Relaxed structures: P63/mmc GaS(0001) on Fd-3m Si(110)

11 cells of GaS(0001) on 6 of Si(110), with [5-4-10] along [1-1-1]; the film is strained by +4.6% and −1.9% in the plane and −0.6% along its normal. The learned potential PET-MAD placed the film on the substrate, for up to three pairs of terminations. DFT then relaxed up to 6 Å on each side of the interface, with the rest of the substrate held and the rest of the film rigid, and the same atoms of each slab alone.

The interface (66 Ga, 12 H, 66 S and 144 Si atoms), relaxed in r2SCAN+rVV10:
288
Lattice="7.6806 5.431 0 -7.6806 10.862 0 0 0 60.48" pbc="T T F"
H 0.008 2.223 7.48
H -1.909 4.58 7.48
H 1.932 4.58 7.48
H 5.772 4.58 7.48
H -3.832 7.654 7.48
H 0.008 7.654 7.48
H 3.848 7.654 7.48
H -5.749 10.012 7.48
H -1.909 10.011 7.48
H 1.932 10.011 7.48
H -3.832 13.085 7.48
H 0.008 13.085 7.48
Si 0.008 1.355 8.697
Si -1.913 5.451 8.696
Si 1.927 5.451 8.696
Si 5.768 5.451 8.696
Si -3.832 6.786 8.697
Si 0.008 6.786 8.697
Si 3.849 6.786 8.697
Si -5.753 10.882 8.696
Si -1.913 10.882 8.696
Si 1.928 10.882 8.696
Si -3.832 12.217 8.697
Si 0.008 12.217 8.697
Si 0.006 2.723 10.596
Si 3.846 2.723 10.596
Si -1.913 4.077 10.595
Si 1.927 4.077 10.595
Si 5.767 4.077 10.595
Si -3.834 8.154 10.596
Si 0.006 8.154 10.596
Si 3.846 8.154 10.596
Si -5.754 9.508 10.595
Si -1.914 9.508 10.595
Si 1.927 9.508 10.595
Si 0.006 13.585 10.596
Si 0.004 1.359 12.509
Si -1.918 5.435 12.51
Si 1.922 5.435 12.51
Si 5.763 5.435 12.51
Si -3.836 6.79 12.509
Si 0.004 6.79 12.509
Si 3.844 6.79 12.509
Si -5.758 10.866 12.51
Si -1.918 10.866 12.51
Si 1.922 10.866 12.51
Si -3.836 12.221 12.509
Si 0.004 12.221 12.509
Si 0 2.716 14.423
Si 3.84 2.716 14.423
Si -1.92 4.073 14.423
Si 1.92 4.073 14.423
Si 5.76 4.073 14.423
Si -3.84 8.147 14.423
Si 0 8.146 14.423
Si 3.84 8.146 14.423
Si -5.76 9.504 14.423
Si -1.92 9.504 14.423
Si 1.92 9.504 14.423
Si 0 13.578 14.423
Si 0 1.358 16.343
Si -1.92 5.431 16.343
Si 1.92 5.431 16.343
Si 5.76 5.431 16.343
Si -3.84 6.789 16.343
Si 0 6.789 16.343
Si 3.84 6.789 16.343
Si -5.76 10.862 16.343
Si -1.92 10.862 16.343
Si 1.92 10.862 16.343
Si -3.84 12.22 16.343
Si 0 12.22 16.343
Si 0 2.716 18.264
Si 3.84 2.715 18.264
Si -1.92 4.073 18.264
Si 1.92 4.073 18.264
Si 5.76 4.073 18.264
Si -3.84 8.147 18.264
Si 0 8.146 18.264
Si 3.84 8.146 18.264
Si -5.76 9.504 18.264
Si -1.92 9.504 18.264
Si 1.92 9.504 18.264
Si 0 13.578 18.264
Si 0 1.358 20.184
Si -1.92 5.431 20.184
Si 1.92 5.431 20.184
Si 5.76 5.431 20.184
Si -3.84 6.789 20.184
Si 0 6.789 20.184
Si 3.84 6.789 20.184
Si -5.76 10.862 20.184
Si -1.92 10.862 20.184
Si 1.92 10.862 20.184
Si -3.84 12.22 20.184
Si 0 12.22 20.184
Si 0 2.716 22.104
Si 3.84 2.715 22.104
Si -1.92 4.073 22.104
Si 1.92 4.073 22.104
Si 5.76 4.073 22.104
Si -3.84 8.147 22.104
Si 0 8.146 22.104
Si 3.84 8.146 22.104
Si -5.76 9.504 22.104
Si -1.92 9.504 22.104
Si 1.92 9.504 22.104
Si 0 13.578 22.104
Si 0 1.358 24.024
Si -1.92 5.431 24.024
Si 1.92 5.431 24.024
Si 5.76 5.431 24.024
Si -3.84 6.789 24.024
Si 0 6.789 24.024
Si 3.84 6.789 24.024
Si -5.76 10.862 24.024
Si -1.92 10.862 24.024
Si 1.92 10.862 24.024
Si -3.84 12.22 24.024
Si 0 12.22 24.024
Si 1.916 4.057 25.932
Si 0.018 8.165 25.927
Si -5.769 9.492 25.938
Si -1.929 9.485 25.928
Si -0.006 2.708 25.962
Si -1.914 4.096 25.968
Si -3.85 8.127 25.962
Si 3.847 8.148 25.959
Si 1.933 9.513 25.953
Si 0.002 13.549 25.963
Si -3.843 13.565 25.958
Si -1.918 14.925 25.95
Si -1.937 10.903 27.814
Si 0.014 1.412 27.926
Si 1.913 5.41 27.878
Si -1.911 5.541 27.867
Si 5.797 5.456 27.887
Si 3.833 6.734 27.875
Si -3.877 6.843 27.943
Si 0.045 6.822 27.867
Si 1.923 10.797 27.921
Si -5.767 10.882 27.862
Si -3.857 12.246 27.904
Si 0.009 12.21 27.905
Si 1.931 3.595 29.318
Si -5.764 9.076 29.31
Si -1.887 14.479 29.29
Si -1.768 3.788 29.366
Si 3.753 8.504 29.373
Si 0.156 8.553 29.427
Si -2.039 9.203 29.38
Si 0.013 13.333 30.005
Si -3.809 13.362 29.991
Si 0.036 2.474 30.066
Si -3.889 7.939 30.072
Si 1.983 9.835 30.126
S -0.717 3.852 33.125
S 2.775 4.83 33.081
S 6.265 5.806 33.084
S -3.498 6.287 33.106
S -0.012 7.299 33.073
S 3.485 8.276 33.109
S -2.801 9.776 33.094
S 0.665 10.762 33.112
S -5.602 12.229 33.089
S -2.105 13.224 33.117
S 1.391 14.221 33.112
Ga 0.022 1.868 34.137
Ga 3.508 2.863 34.141
Ga -2.077 7.802 34.136
Ga 1.412 8.797 34.143
Ga 2.118 12.247 34.141
Ga -2.774 4.345 34.174
Ga 0.725 5.348 34.151
Ga 4.215 6.311 34.15
Ga -4.859 10.283 34.157
Ga -1.379 11.266 34.168
Ga -0.674 14.719 34.158
Ga 0.019 1.876 36.581
Ga 3.509 2.867 36.583
Ga -2.772 4.345 36.6
Ga 0.722 5.338 36.591
Ga 4.211 6.32 36.589
Ga -2.073 7.804 36.582
Ga 1.417 8.79 36.586
Ga -4.864 10.274 36.592
Ga -1.379 11.26 36.596
Ga 2.116 12.248 36.583
Ga -0.675 14.717 36.592
S -0.712 3.84 37.637
S 2.779 4.828 37.637
S 6.27 5.815 37.637
S -3.505 6.309 37.637
S -0.014 7.297 37.637
S 3.477 8.284 37.637
S -2.807 9.765 37.637
S 0.684 10.753 37.637
S -5.6 12.234 37.637
S -2.109 13.221 37.637
S 1.382 14.209 37.637
S 0.04 1.886 40.782
S 3.531 2.873 40.782
S -2.753 4.354 40.782
S 0.738 5.342 40.782
S 4.229 6.329 40.782
S -2.055 7.81 40.782
S 1.436 8.798 40.782
S -4.848 10.279 40.782
S -1.357 11.267 40.782
S 2.134 12.254 40.782
S -0.659 14.723 40.782
Ga -0.692 3.848 41.835
Ga 2.799 4.836 41.835
Ga 6.29 5.823 41.835
Ga -3.485 6.317 41.835
Ga 0.006 7.304 41.835
Ga 3.497 8.292 41.835
Ga -2.787 9.773 41.835
Ga 0.704 10.76 41.835
Ga -5.58 12.241 41.835
Ga -2.089 13.229 41.835
Ga 1.403 14.216 41.835
Ga -0.694 3.848 44.276
Ga 2.798 4.835 44.276
Ga 6.289 5.822 44.276
Ga -3.487 6.316 44.276
Ga 0.005 7.304 44.276
Ga 3.496 8.291 44.276
Ga -2.788 9.772 44.276
Ga 0.703 10.76 44.276
Ga -5.581 12.241 44.276
Ga -2.09 13.228 44.276
Ga 1.401 14.216 44.276
S 0.038 1.886 45.328
S 3.529 2.873 45.328
S -2.755 4.354 45.328
S 0.736 5.342 45.328
S 4.228 6.329 45.328
S -2.057 7.811 45.328
S 1.435 8.798 45.328
S -4.849 10.279 45.328
S -1.358 11.267 45.328
S 2.133 12.254 45.328
S -0.66 14.723 45.328
S -0.711 3.841 48.476
S 2.78 4.828 48.476
S 6.272 5.816 48.476
S -3.504 6.31 48.476
S -0.012 7.297 48.476
S 3.479 8.284 48.476
S -2.805 9.766 48.476
S 0.686 10.753 48.476
S -5.598 12.234 48.476
S -2.107 13.222 48.476
S 1.384 14.209 48.476
Ga 0.022 1.878 49.527
Ga 3.514 2.865 49.527
Ga -2.771 4.346 49.527
Ga 0.721 5.334 49.527
Ga 4.212 6.321 49.527
Ga -2.072 7.803 49.527
Ga 1.419 8.79 49.527
Ga -4.865 10.271 49.527
Ga -1.374 11.259 49.527
Ga 2.117 12.246 49.527
Ga -0.676 14.715 49.527
Ga 0.018 1.879 51.972
Ga 3.509 2.867 51.972
Ga -2.775 4.348 51.972
Ga 0.716 5.335 51.972
Ga 4.208 6.323 51.972
Ga -2.077 7.804 51.972
Ga 1.414 8.792 51.972
Ga -4.87 10.273 51.972
Ga -1.378 11.26 51.972
Ga 2.113 12.248 51.972
Ga -0.68 14.716 51.972
S -0.713 3.842 53.03
S 2.778 4.83 53.03
S 6.269 5.817 53.03
S -3.506 6.311 53.03
S -0.015 7.298 53.03
S 3.476 8.286 53.03
S -2.808 9.767 53.03
S 0.683 10.754 53.03
S -5.601 12.236 53.03
S -2.11 13.223 53.03
S 1.381 14.21 53.03

The strained slab of P63/mmc GaS(0001) alone (66 Ga and 66 S atoms), relaxed in r2SCAN+rVV10:
132
Lattice="7.6806 5.431 0 -7.6806 10.862 0 0 0 33.6" pbc="T T F"
S -0.707 3.848 6.842
S 2.784 4.835 6.842
S 6.275 5.823 6.842
S -3.501 6.316 6.841
S -0.009 7.304 6.841
S 3.482 8.292 6.842
S -2.802 9.771 6.842
S 0.689 10.759 6.842
S -5.595 12.241 6.842
S -2.104 13.229 6.842
S 1.388 14.216 6.842
Ga 0.025 1.886 7.892
Ga 3.516 2.873 7.892
Ga -2.768 4.355 7.892
Ga 0.723 5.342 7.892
Ga 4.214 6.33 7.892
Ga -2.07 7.81 7.892
Ga 1.421 8.798 7.892
Ga -4.863 10.28 7.892
Ga -1.372 11.267 7.892
Ga 2.119 12.254 7.892
Ga -0.673 14.723 7.892
Ga 0.029 1.886 10.332
Ga 3.52 2.874 10.332
Ga -2.764 4.355 10.332
Ga 0.727 5.342 10.332
Ga 4.218 6.33 10.332
Ga -2.066 7.811 10.332
Ga 1.425 8.798 10.332
Ga -4.859 10.28 10.332
Ga -1.368 11.267 10.332
Ga 2.124 12.254 10.332
Ga -0.669 14.723 10.332
S -0.704 3.848 11.381
S 2.787 4.836 11.381
S 6.279 5.823 11.381
S -3.497 6.317 11.381
S -0.006 7.304 11.381
S 3.486 8.292 11.381
S -2.799 9.773 11.381
S 0.693 10.76 11.381
S -5.591 12.242 11.381
S -2.1 13.229 11.381
S 1.391 14.216 11.381
S 0.048 1.893 14.526
S 3.539 2.881 14.526
S -2.745 4.362 14.526
S 0.746 5.349 14.526
S 4.237 6.337 14.526
S -2.047 7.818 14.526
S 1.444 8.806 14.526
S -4.84 10.287 14.526
S -1.349 11.274 14.526
S 2.143 12.262 14.526
S -0.65 14.73 14.526
Ga -0.684 3.856 15.579
Ga 2.807 4.843 15.579
Ga 6.299 5.831 15.579
Ga -3.477 6.324 15.579
Ga 0.014 7.312 15.579
Ga 3.506 8.299 15.579
Ga -2.778 9.78 15.579
Ga 0.713 10.768 15.579
Ga -5.571 12.249 15.579
Ga -2.08 13.237 15.579
Ga 1.411 14.224 15.579
Ga -0.685 3.855 18.02
Ga 2.806 4.843 18.02
Ga 6.297 5.83 18.02
Ga -3.478 6.324 18.02
Ga 0.013 7.311 18.02
Ga 3.504 8.299 18.02
Ga -2.78 9.78 18.02
Ga 0.711 10.767 18.02
Ga -5.573 12.249 18.02
Ga -2.082 13.236 18.02
Ga 1.409 14.223 18.02
S 0.046 1.893 19.073
S 3.538 2.881 19.073
S -2.747 4.362 19.073
S 0.745 5.35 19.073
S 4.236 6.337 19.073
S -2.048 7.818 19.073
S 1.443 8.806 19.073
S -4.841 10.287 19.073
S -1.35 11.274 19.073
S 2.141 12.262 19.073
S -0.652 14.73 19.073
S -0.702 3.849 22.22
S 2.789 4.836 22.22
S 6.28 5.824 22.22
S -3.495 6.317 22.22
S -0.004 7.305 22.22
S 3.487 8.292 22.22
S -2.797 9.773 22.22
S 0.694 10.761 22.22
S -5.59 12.242 22.22
S -2.099 13.229 22.22
S 1.392 14.217 22.22
Ga 0.031 1.886 23.271
Ga 3.522 2.873 23.271
Ga -2.762 4.354 23.271
Ga 0.729 5.342 23.271
Ga 4.22 6.329 23.271
Ga -2.064 7.81 23.271
Ga 1.427 8.798 23.271
Ga -4.857 10.279 23.271
Ga -1.366 11.266 23.271
Ga 2.126 12.254 23.271
Ga -0.668 14.723 23.271
Ga 0.026 1.887 25.716
Ga 3.518 2.875 25.716
Ga -2.767 4.356 25.716
Ga 0.725 5.343 25.716
Ga 4.216 6.331 25.716
Ga -2.068 7.812 25.716
Ga 1.423 8.799 25.716
Ga -4.861 10.28 25.716
Ga -1.37 11.268 25.716
Ga 2.121 12.255 25.716
Ga -0.672 14.724 25.716
S -0.705 3.85 26.774
S 2.786 4.837 26.774
S 6.277 5.825 26.774
S -3.498 6.319 26.774
S -0.007 7.306 26.774
S 3.484 8.293 26.774
S -2.8 9.775 26.774
S 0.691 10.762 26.774
S -5.593 12.243 26.774
S -2.102 13.231 26.774
S 1.39 14.218 26.774
